Relaxed structures from a DFT study of the aqueous equilibrium [Al(C4H4O6)(H2O)4]⁺ ⇌ [Al(C4H3O6)(H2O)3] + H2O + H⁺; ligand, in any protonation state: L-tartrate

They can include metastable forms and fragments. Learned potentials proposed many of the starting structures.

A dissolved species (1 Al, 4 C, 12 H and 10 O atoms, charge +1, singlet), relaxed in B3LYP-D4 in a continuum of water:
27
pbc="F F F"
Al 0.721 -0.91 0.588
O 1.141 0.731 1.389
C 0.235 1.649 1.276
O 0.328 2.789 1.727
C -1.016 1.183 0.504
O -0.911 -0.197 0.238
C -1.166 1.981 -0.803
O 0.06 1.879 -1.533
C -2.306 1.431 -1.685
O -3.022 2.165 -2.346
O -2.419 0.117 -1.73
H -1.9 1.4 1.129
H -1.387 3.032 -0.575
O 0.357 -2.618 -0.236
O 0.101 -1.68 2.272
O 1.411 -0.393 -1.16
O 2.466 -1.556 1.083
H -0.856 -1.792 2.399
H 0.251 -2.655 -1.201
H 1 0.452 -1.486
H 3.17 -0.921 1.298
H 0.052 2.475 -2.298
H 2.875 -2.301 0.61
H 0.541 -2.445 2.678
H -0.296 -3.223 0.154
H 2.371 -0.319 -1.284
H -1.801 -0.274 -1.01

A dissolved species (1 Al, 4 C, 14 H and 11 O atoms, charge +1, singlet), relaxed in B3LYP-D4 in a continuum of water:
30
pbc="F F F"
Al 0.158 -0.789 1.698
O -0.763 -0.549 0.066
C -0.504 -0.858 -1.153
O 0.351 -1.675 -1.526
C -1.309 -0.079 -2.19
O -0.996 -0.483 -3.496
C -1.098 1.46 -2.005
O -1.62 1.924 -0.788
C 0.38 1.831 -2.147
O 1.167 1.867 -1.213
O 0.731 2.099 -3.392
H -2.38 -0.252 -1.985
H -1.648 1.951 -2.821
O 1.438 0.559 1.114
O 1.273 -0.876 3.306
O -0.968 -1.935 2.458
O -0.831 0.777 2.378
O 1.35 -2.12 0.878
H -0.226 -1.078 -3.443
H -1.357 1.303 -0.081
H 1.69 2.286 -3.442
H 1.251 1.067 0.28
H 2.376 0.312 1.086
H 1.747 -0.091 3.629
H 0.879 -1.309 4.082
H -1.623 -2.329 1.868
H -1.515 0.601 3.045
H -0.358 1.579 2.655
H 1.27 -3.019 1.237
H 1.136 -2.174 -0.096

A dissolved species (1 Al, 4 C, 12 H and 10 O atoms, charge +1, singlet), relaxed in B3LYP-D4 in a continuum of water:
27
pbc="F F F"
Al 0.745 -0.868 0.631
O 1.171 0.795 1.374
C 0.266 1.712 1.241
O 0.365 2.863 1.66
C -0.989 1.228 0.485
O -0.891 -0.161 0.267
C -1.133 1.982 -0.849
O 0.093 1.853 -1.575
C -2.271 1.404 -1.715
O -2.984 2.115 -2.404
O -2.387 0.089 -1.715
H -1.871 1.472 1.101
H -1.352 3.041 -0.658
O 0.366 -2.583 -0.178
O 0.101 -1.591 2.327
O 1.536 -0.329 -1.067
O 2.467 -1.542 1.188
H 0.546 -2.326 2.779
H 0.105 -2.62 -1.114
H 1.751 -0.965 -1.768
H 3.197 -0.909 1.297
H 0.093 2.436 -2.35
H 2.836 -2.331 0.756
H -0.856 -1.708 2.446
H -0.19 -3.223 0.298
H 1.061 0.441 -1.479
H -1.773 -0.276 -0.976

A dissolved species (1 Al, 4 C, 14 H and 11 O atoms, charge +1, singlet), relaxed in B3LYP-D4 in a continuum of water:
30
pbc="F F F"
Al 0.156 -0.773 1.706
O -0.773 -0.533 0.079
C -0.514 -0.827 -1.143
O 0.356 -1.623 -1.527
C -1.338 -0.053 -2.17
O -1.029 -0.444 -3.481
C -1.146 1.488 -1.974
O -1.667 1.935 -0.751
C 0.327 1.877 -2.12
O 1.118 1.917 -1.19
O 0.668 2.155 -3.366
H -2.404 -0.242 -1.959
H -1.706 1.977 -2.783
O 1.411 0.603 1.13
O 1.241 -0.84 3.335
O -0.959 -1.934 2.46
O -0.849 0.778 2.4
O 1.365 -2.079 0.87
H -0.242 -1.017 -3.44
H -1.392 1.313 -0.049
H 1.625 2.353 -3.42
H 1.218 1.11 0.298
H 2.356 0.381 1.109
H 1.1 -1.615 3.905
H 2.197 -0.669 3.323
H -1.649 -2.285 1.883
H -1.537 0.583 3.057
H -0.374 1.568 2.708
H 1.29 -2.984 1.216
H 1.153 -2.121 -0.105

A dissolved species (1 Al, 4 C, 14 H and 11 O atoms, charge +1, singlet), relaxed in B3LYP-D4 in a continuum of water:
30
pbc="F F F"
Al -0.708 1.223 0.615
O 0.708 0.175 0.049
C 1.231 0.021 -1.118
O 1.194 0.869 -2.023
C 1.937 -1.314 -1.351
O 2.118 -1.541 -2.732
C 1.228 -2.533 -0.693
O 1.859 -2.877 0.524
C -0.275 -2.291 -0.458
O -0.956 -1.87 -1.432
O -0.706 -2.479 0.712
H 2.915 -1.226 -0.84
H 1.325 -3.362 -1.415
O -1.262 -0.139 1.854
O -0.285 2.601 -0.667
O -1.881 0.445 -0.686
O -2.105 2.353 1.274
O 0.447 2.028 1.935
H -2.471 3.072 0.731
H 0.083 2.435 2.74
H -0.889 -0.121 2.751
H -2.839 0.519 -0.55
H 0.305 2.186 -1.361
H 1.142 -2.898 1.189
H 2.095 -0.675 -3.176
H -1.683 -0.491 -1.016
H -2.831 1.983 1.804
H -1.139 -1.072 1.505
H 1.274 1.579 2.18
H 0.168 3.399 -0.345

A dissolved species (1 Al, 4 C, 10 H and 9 O atoms, charge +1, singlet), relaxed in B3LYP-D4 in a continuum of water:
24
pbc="F F F"
Al 0.824 -0.242 -0.55
O -0.141 -1.693 0.13
C -1.374 -1.472 0.465
O -2.116 -2.28 1.011
C -1.836 -0.039 0.146
O -0.995 0.449 -0.922
C -1.626 0.937 1.32
O -2.553 0.662 2.338
C -0.185 0.953 1.864
O 0.775 0.702 1.035
O -0.011 1.245 3.045
H -2.887 -0.022 -0.165
H -1.787 1.948 0.897
O 1.556 1.292 -1.443
O 0.91 -1.116 -2.252
O 2.511 -0.979 -0.056
H -1.381 0.25 -1.793
H -2.137 0.919 3.181
H 2.326 1.224 -2.033
H 1.671 2.102 -0.916
H 0.715 -2.067 -2.31
H 1.576 -0.909 -2.93
H 3.142 -1.3 -0.723
H 3.024 -0.566 0.661

A dissolved species (1 Al, 4 C, 12 H and 10 O atoms, charge +1, singlet), relaxed in B3LYP-D4 in a continuum of water:
27
pbc="F F F"
Al -0.994 1.102 0.811
O -2.109 -0.101 -0.1
C -1.677 -1.224 -0.557
O -2.344 -2.053 -1.17
C -0.186 -1.493 -0.284
O 0.252 -0.423 0.565
C 0.606 -1.562 -1.596
O 0.469 -0.327 -2.274
C 2.075 -1.902 -1.316
O 2.706 -0.907 -0.69
O 2.59 -2.96 -1.603
H -0.086 -2.452 0.246
H 0.192 -2.391 -2.187
O -1.389 0.25 2.538
O -2.225 2.353 1.003
O -0.224 1.839 -0.828
O 0.517 1.965 1.707
H 0.089 1.178 -1.497
H 0.927 2.737 1.282
H -1.812 0.782 3.233
H -1.966 3.156 1.471
H -0.783 2.483 -1.292
H 0.795 -0.396 -3.185
H 1.224 -0.325 0.586
H 0.464 2.155 2.659
H -0.743 -0.333 2.969
H 3.631 -1.152 -0.49

A dissolved species with 12 outer waters (1 Al, 4 C, 36 H and 22 O atoms, charge +1, singlet), relaxed in B3LYP-D4 in a continuum of water:
63
pbc="F F F"
Al 0.386 -0.861 0.572
O 0.377 0.856 1.376
C -0.609 1.604 1.053
O -0.705 2.797 1.395
C -1.678 0.899 0.2
O -1.304 -0.43 0.006
C -1.864 1.629 -1.147
O -0.675 1.608 -1.917
C -2.983 0.942 -1.931
O -4.123 0.838 -1.528
O -2.613 0.446 -3.11
H -2.632 0.984 0.752
H -2.191 2.662 -0.959
O 0.411 -2.609 -0.181
O -0.289 -1.665 2.239
O 1.125 -0.206 -1.105
O 2.18 -1.053 1.24
H -0.819 -2.491 2.091
H 0.256 -2.682 -1.176
H 0.538 0.48 -1.515
H 2.636 -0.185 1.423
H -0.374 2.547 -2.103
H 2.809 -1.564 0.65
H 0.397 -1.879 2.933
H -0.197 -3.26 0.246
H 2.063 0.121 -1.158
H -1.659 0.665 -3.233
O -1.278 5.033 -0.104
H -1.151 4.242 0.469
H -0.867 5.766 0.379
O 1.756 -2.062 3.894
H 1.956 -2.982 4.127
H 2.326 -1.861 3.128
O -3.197 -2.283 -0.193
H -2.529 -1.544 -0.106
H -3.178 -2.488 -1.15
O 3.937 -2.118 -0.439
H 4.02 -1.248 -0.889
H 3.527 -2.704 -1.093
O 3.464 1.302 1.498
H 2.914 2.109 1.685
H 4.232 1.355 2.086
O -2.186 0.053 3.506
H -2.547 -0.492 4.22
H -1.529 -0.525 3.066
O 3.698 0.562 -1.116
H 4.052 1.206 -1.747
H 3.752 0.976 -0.22
O -2.757 -2.456 -3.001
H -2.862 -1.512 -3.223
H -3.251 -2.941 -3.68
O -1.55 -3.801 1.233
H -1.846 -4.669 1.545
H -2.294 -3.388 0.707
O -0.051 -2.864 -2.744
H -1.021 -2.732 -2.889
H 0.377 -2.144 -3.234
O 1.942 3.51 2.001
H 0.993 3.313 1.823
H 2.156 4.261 1.426
O -0.006 4.119 -2.321
H -0.414 4.548 -1.524
H 0.948 4.268 -2.232

A dissolved species with 12 outer waters (1 Al, 4 C, 38 H and 23 O atoms, charge +1, singlet), relaxed in B3LYP-D4 in a continuum of water:
66
pbc="F F F"
Al -0.078 -0.122 -0.105
O 1.296 -1.399 0.047
C 2.155 -1.874 -0.77
O 2.528 -1.323 -1.821
C 2.739 -3.231 -0.378
O 3.384 -3.832 -1.481
C 1.685 -4.192 0.226
O 1.744 -4.161 1.643
C 0.248 -3.899 -0.243
O 0.054 -3.711 -1.468
O -0.637 -3.843 0.662
H 3.467 -3.028 0.429
H 1.945 -5.202 -0.137
O -1.058 -1.132 1.228
O 0.888 0.762 -1.537
O -0.955 -1.195 -1.458
O -1.466 1.139 -0.163
O 0.768 0.891 1.233
H -1.562 1.844 -0.863
H 0.494 1.82 1.492
H -0.769 -0.997 2.171
H -1.952 -1.255 -1.427
H 1.589 0.123 -1.841
H 0.81 -4.171 1.936
H 3.533 -3.129 -2.14
H -0.645 -2.132 -1.573
H -2.391 0.899 0.148
H -1.021 -2.105 1.074
H 1.729 0.738 1.468
H 1.372 1.624 -1.308
O -0.517 1.527 -3.845
H 0.106 1.959 -4.449
H 0.037 1.175 -3.113
O 2.13 2.996 -1.044
H 2.655 2.919 -0.232
H 1.409 3.645 -0.83
O -3.239 -3.983 -0.116
H -3.744 -4.124 0.699
H -2.289 -3.942 0.17
O 2.419 -1.906 3.189
H 1.525 -1.587 3.434
H 2.254 -2.66 2.581
O -3.58 -1.589 -1.249
H -4.103 -1.672 -2.06
H -3.544 -2.5 -0.84
O 0.098 3.338 1.924
H -0.02 3.844 1.08
H -0.764 3.369 2.366
O -0.02 4.541 -0.501
H -0.701 4.135 -1.084
H -0.054 5.517 -0.643
O 3.26 0.289 1.845
H 3.69 0.878 2.484
H 3.045 -0.54 2.352
O -1.759 3.038 -2.002
H -2.678 3.259 -2.216
H -1.377 2.598 -2.807
O -0.171 -0.868 3.746
H -0.695 -1.311 4.432
H -0.108 0.058 4.033
O -3.889 0.417 0.551
H -3.951 -0.323 -0.102
H -4.569 1.055 0.286
O -0.021 7.276 -0.807
H -0.863 7.69 -0.559
H 0.134 7.572 -1.718

A dissolved species (1 Al, 4 C, 9 H and 9 O atoms, singlet), relaxed in B3LYP-D4 in a continuum of water:
23
pbc="F F F"
Al -0.505 0.774 0.338
O -0.344 -0.633 1.603
C 0.752 -1.304 1.413
O 1.083 -2.299 2.061
C 1.596 -0.738 0.251
O 1.283 0.619 0.097
C 1.269 -1.473 -1.074
O 1.759 -2.797 -1.069
C -0.228 -1.447 -1.437
O -0.929 -0.432 -1.059
O -0.682 -2.385 -2.1
H 2.664 -0.899 0.473
H 1.768 -0.876 -1.863
O -0.591 2.328 -0.83
O -2.42 0.89 0.606
O -0.422 2.071 1.819
H -0.072 2.959 1.633
H 0.116 2.409 -1.492
H -3.015 0.549 -0.083
H 1.162 -3.319 -1.635
H -2.831 1.682 0.989
H 0.014 1.763 2.632
H -1.425 2.557 -1.273

A dissolved species (1 Al, 4 C, 11 H and 10 O atoms, singlet), relaxed in B3LYP-D4 in a continuum of water:
26
pbc="F F F"
Al 0.289 -1.016 0.684
O 1.178 -0.64 -0.918
C 1.158 0.615 -1.248
O 1.666 1.066 -2.278
C 0.432 1.516 -0.231
O -0.018 0.749 0.843
C -0.712 2.344 -0.887
O -0.217 3.59 -1.342
C -1.471 1.646 -2.039
O -1.622 2.315 -3.088
O -1.919 0.474 -1.861
H 1.173 2.27 0.099
H -1.449 2.504 -0.079
O 2.029 -0.982 1.637
O 0.615 -2.927 0.504
O -1.356 -1.399 -0.245
O -0.56 -1.339 2.395
H -0.58 3.686 -2.246
H 2.836 -1.083 1.104
H 2.161 -1.507 2.445
H 1.209 -3.409 1.103
H -0.114 -3.524 0.269
H -2.129 -1.613 0.3
H -1.619 -0.613 -0.854
H -0.354 -2.132 2.917
H -0.627 -0.593 3.015

A dissolved species (1 Al, 4 C, 9 H and 9 O atoms, singlet), relaxed in B3LYP-D4 in a continuum of water:
23
pbc="F F F"
Al -0.136 1.236 0.164
O -1.013 -1.188 -2.828
C -0.831 -0.619 -1.753
O -0.446 0.605 -1.609
C -1.016 -1.362 -0.418
O -1.278 -0.376 0.599
C 0.261 -2.094 0.032
O 0.48 -3.221 -0.778
C 1.505 -1.185 0.071
O 2.607 -1.706 -0.12
O 1.331 0.06 0.341
H -1.846 -2.076 -0.477
H 0.083 -2.391 1.084
O 0.176 1.605 2.058
O -1.46 2.419 0.239
O 1.169 2.537 -0.45
H -2.228 -0.167 0.639
H 1.445 -3.347 -0.83
H 0.62 0.939 2.608
H -0.556 1.974 2.58
H -1.985 2.502 -0.567
H 2.118 2.377 -0.311
H 1.001 3.478 -0.276

A dissolved species (1 Al, 4 C, 11 H and 10 O atoms, singlet), relaxed in B3LYP-D4 in a continuum of water:
26
pbc="F F F"
Al 0.219 0.558 1.361
O 1.792 0.307 0.315
C 1.605 0.327 -0.962
O 2.495 0.187 -1.806
C 0.13 0.549 -1.361
O -0.643 0.776 -0.231
C -0.37 -0.677 -2.155
O -0.314 -1.847 -1.341
C -1.809 -0.43 -2.608
O -2.116 0.469 -3.366
O -2.719 -1.258 -2.111
H 0.113 1.406 -2.062
H 0.243 -0.804 -3.059
O -1.118 0.835 2.513
O 0.769 2.509 1.474
O -0.011 -1.448 1.329
O 1.421 0.262 2.922
H 0.089 -2.58 -1.829
H -2.262 -1.908 -1.533
H -1.987 0.941 2.105
H 1.705 2.722 1.327
H 0.511 2.968 2.29
H -0.166 -1.758 0.403
H -0.766 -1.758 1.854
H 2.197 -0.306 2.79
H 0.994 -0.041 3.74

A dissolved species (1 Al, 4 C, 11 H and 10 O atoms, singlet), relaxed in B3LYP-D4 in a continuum of water:
26
pbc="F F F"
Al 0.875 -0.609 -0.28
O -3.371 1.476 -0.338
C -2.319 0.933 -0.768
O -2.299 -0.035 -1.587
C -0.985 1.509 -0.223
O 0.16 0.952 -0.776
C -0.984 1.414 1.335
O -2.003 2.197 1.911
C -1.022 -0.051 1.807
O -1.798 -0.422 2.689
O -0.183 -0.854 1.229
H -1.024 2.59 -0.448
H -0.014 1.818 1.67
O 2.149 -0.628 -1.779
O -0.302 -1.592 -1.44
O 1.742 -2.277 0.256
O 2.295 0.275 0.755
H -2.789 2.09 1.33
H 2.787 0.101 -1.862
H 1.774 -0.775 -2.664
H -0.599 -2.473 -1.164
H -1.137 -0.996 -1.569
H 1.26 -2.861 0.866
H 2.168 -2.841 -0.411
H 3.156 -0.152 0.896
H 2.464 1.213 0.563

A dissolved species (1 Al, 4 C, 11 H and 10 O atoms, singlet), relaxed in B3LYP-D4 in a continuum of water:
26
pbc="F F F"
Al -0.611 -1.08 -0.567
O -1.004 0.734 -0.518
C -0.698 1.761 0.206
O -1.057 2.905 -0.063
C 0.143 1.467 1.466
O 0.563 2.629 2.131
C 1.35 0.558 1.143
O 0.851 -0.713 0.708
C 2.307 1.223 0.128
O 2.741 2.348 0.478
O 2.58 0.627 -0.95
H -0.514 0.903 2.149
H 1.907 0.403 2.078
O 0.696 -0.799 -1.978
O -0.359 -2.836 -0.457
O -1.896 -1.279 0.917
O -2.002 -1.205 -1.933
H -2.474 -2.049 -2.033
H 0.272 -3.204 -1.087
H 0.383 -0.358 -2.784
H -2.615 -0.636 1.022
H 1.371 2.941 1.67
H 1.49 -0.265 -1.632
H -2.657 -0.492 -2.02
H -2.268 -2.161 1.083
H 1.5 -1.422 0.844

A dissolved species (1 Al, 4 C, 11 H and 10 O atoms, singlet), relaxed in B3LYP-D4 in a continuum of water:
26
pbc="F F F"
Al 0.767 -0.746 -0.001
O -1.041 0.958 -2.439
C -1.338 1.736 -1.483
O -2.351 2.484 -1.468
C -0.43 1.794 -0.226
O 0.717 1.016 -0.296
C -1.281 1.46 1.038
O -2.294 2.413 1.258
C -1.822 0.02 0.986
O -2.999 -0.233 1.251
O -0.965 -0.897 0.661
H -0.156 2.859 -0.118
H -0.589 1.496 1.896
O 1.515 -0.511 1.804
O 0.896 -2.666 0.365
O 0.267 -1.12 -1.819
O 2.629 -0.853 -0.618
H -2.654 2.635 0.371
H 2.043 -1.212 2.221
H 1.958 0.333 1.991
H 1.45 -3.231 -0.199
H 0.065 -3.144 0.526
H -0.254 -0.291 -2.15
H -0.267 -1.909 -2.004
H 2.801 -1.206 -1.507
H 3.333 -1.185 -0.036

A dissolved species with 12 outer waters (1 Al, 4 C, 33 H and 21 O atoms, singlet), relaxed in B3LYP-D4 in a continuum of water:
59
pbc="F F F"
Al 0.765 0.221 -0.746
O 0.337 -0.765 0.884
C 1.263 -1.616 1.204
O 1.194 -2.399 2.155
C 2.457 -1.581 0.234
O 2.487 -0.326 -0.381
C 2.306 -2.655 -0.872
O 2.449 -3.961 -0.353
C 1 -2.518 -1.673
O 0.428 -1.378 -1.727
O 0.57 -3.525 -2.266
H 3.383 -1.794 0.793
H 3.112 -2.433 -1.598
O 1.16 1.114 -2.393
O -1.079 0.654 -1.009
O 1.043 1.851 0.184
H 0.425 2.633 0.139
H 2.088 1.449 -2.562
H -1.698 -0.056 -1.329
H 1.997 -4.564 -0.968
H -1.596 1.185 -0.343
H 1.363 1.773 1.132
H 0.808 0.678 -3.219
O -2.529 0.259 2.773
H -3.308 0.218 3.378
H -2.537 -0.572 2.246
O -0.637 3.906 0.269
H -1.431 3.359 0.476
H -0.828 4.32 -0.586
O -2.557 2.023 0.755
H -3.471 2.134 0.453
H -2.6 1.43 1.555
O -2.171 -1.849 0.984
H -2.104 -2.751 1.333
H -1.241 -1.512 0.948
O 1.884 1.559 2.657
H 1.143 1.18 3.198
H 2.117 2.394 3.091
O -1.446 -2.327 -3.884
H -0.756 -2.84 -3.406
H -2.008 -1.992 -3.152
O -2.812 -1.304 -1.62
H -2.705 -1.66 -0.703
H -3.734 -1.009 -1.681
O 0.115 -0.104 -4.546
H -0.466 -0.873 -4.319
H -0.433 0.478 -5.094
O 4.537 1.27 -0.279
H 3.757 0.633 -0.235
H 4.374 1.919 0.421
O -0.13 0.437 4.092
H -1.005 0.383 3.632
H -0.312 0.893 4.927
O -4.692 0.168 4.473
H -4.439 -0.095 5.372
H -5.116 1.034 4.584
O 3.626 2.038 -2.729
H 3.623 3.002 -2.826
H 4.033 1.863 -1.84

A dissolved species with 12 outer waters (1 Al, 4 C, 33 H and 21 O atoms, singlet), relaxed in B3LYP-D4 in a continuum of water:
59
pbc="F F F"
Al 0.36 -0.042 0.159
O -0.027 -2.416 -2.983
C 0.024 -1.871 -1.877
O 0.393 -0.654 -1.67
C -0.364 -2.615 -0.59
O -0.783 -1.639 0.36
C 0.814 -3.369 0.051
O 1.233 -4.414 -0.797
C 1.991 -2.459 0.449
O 3.085 -2.999 0.683
O 1.791 -1.204 0.572
H -1.176 -3.323 -0.8
H 0.425 -3.767 1.009
O 0.232 0.333 2.06
O -0.991 1.144 -0.071
O 1.721 1.262 -0.189
H -1.81 -1.512 0.349
H 2.098 -4.723 -0.48
H 0.712 -0.27 2.714
H -0.696 0.464 2.368
H -1.401 1.232 -0.952
H 2.526 1.257 0.42
H 1.375 2.184 -0.181
O -2.761 -2.299 -3.791
H -2.816 -2.043 -4.724
H -1.803 -2.402 -3.614
O 4.068 -1.183 2.559
H 3.895 -1.854 1.856
H 4.868 -1.474 3.022
O -2.114 1.897 -2.615
H -2.027 2.832 -2.318
H -1.283 1.694 -3.107
O -3.714 -0.317 -2.082
H -3.174 0.486 -2.252
H -3.372 -0.997 -2.708
O -3.289 -1.284 0.393
H -3.313 -0.535 1.024
H -3.487 -0.889 -0.503
O 0.138 3.515 0.151
H 0.374 3.685 1.079
H -0.4 2.668 0.165
O -1.686 4.501 -1.689
H -1.05 4.316 -0.961
H -2.454 4.904 -1.256
O 1.564 -1.185 3.717
H 2.501 -1.184 3.402
H 1.593 -0.825 4.616
O -2.486 0.855 2.054
H -2.053 1.115 1.186
H -2.88 1.662 2.417
O 3.693 1.398 1.547
H 3.86 0.512 1.943
H 3.124 1.878 2.186
O 1.54 2.763 2.768
H 1.009 1.963 2.569
H 1.413 2.921 3.715
O 0.304 1.161 -3.727
H 0.259 0.694 -4.575
H 0.425 0.453 -3.051

A dissolved species with 12 outer waters (1 Al, 4 C, 35 H and 22 O atoms, singlet), relaxed in B3LYP-D4 in a continuum of water:
62
pbc="F F F"
Al -0.038 0.826 0.805
O 1.497 0.547 -0.329
C 1.288 0.686 -1.594
O 2.159 0.553 -2.462
C -0.173 1.013 -1.947
O -0.907 1.184 -0.781
C -0.76 -0.133 -2.803
O -0.748 -1.357 -2.089
C -2.207 0.214 -3.161
O -2.524 1.205 -3.788
O -3.113 -0.653 -2.721
H -0.162 1.922 -2.577
H -0.197 -0.221 -3.745
O -1.512 0.995 1.888
O 0.493 2.688 1.006
O -0.418 -1.17 0.55
O 1.053 0.352 2.301
H -0.191 -2.049 -2.546
H -2.623 -1.378 -2.266
H -2.062 1.762 1.678
H 1.327 2.935 1.488
H -0.224 3.358 1.171
H -0.588 -1.318 -0.421
H -1.257 -1.439 0.99
H 1.839 -0.271 2.314
H 0.626 0.375 3.192
O -0.67 0.625 4.378
H -0.549 1.459 4.856
H -1.148 0.868 3.536
O 3.188 -1.192 2.266
H 2.87 -1.86 1.614
H 3.706 -0.548 1.738
O 1.927 -2.802 0.4
H 2.354 -2.475 -0.432
H 1.121 -2.254 0.504
O 2.901 3.196 2.068
H 2.969 3.027 3.021
H 3.383 2.447 1.64
O -1.619 4.346 1.199
H -2.026 4.387 2.077
H -2.247 3.814 0.644
O -2.999 -1.116 1.551
H -3.355 -1.483 2.373
H -2.516 -0.268 1.803
O 0.78 -3.27 -3.08
H 0.708 -3.982 -2.389
H 0.582 -3.689 -3.932
O 0.776 -4.938 -0.947
H -0.1 -5.122 -0.575
H 1.169 -4.251 -0.354
O -3.017 2.746 -0.515
H -2.207 2.191 -0.7
H -3.692 2.068 -0.305
O 3.078 -2.08 -1.999
H 2.378 -2.508 -2.536
H 2.934 -1.123 -2.148
O -4.603 0.356 -0.238
H -4.294 0.045 -1.106
H -4.114 -0.207 0.404
O 3.962 1.011 0.735
H 3.133 0.828 0.229
H 4.658 1.129 0.071
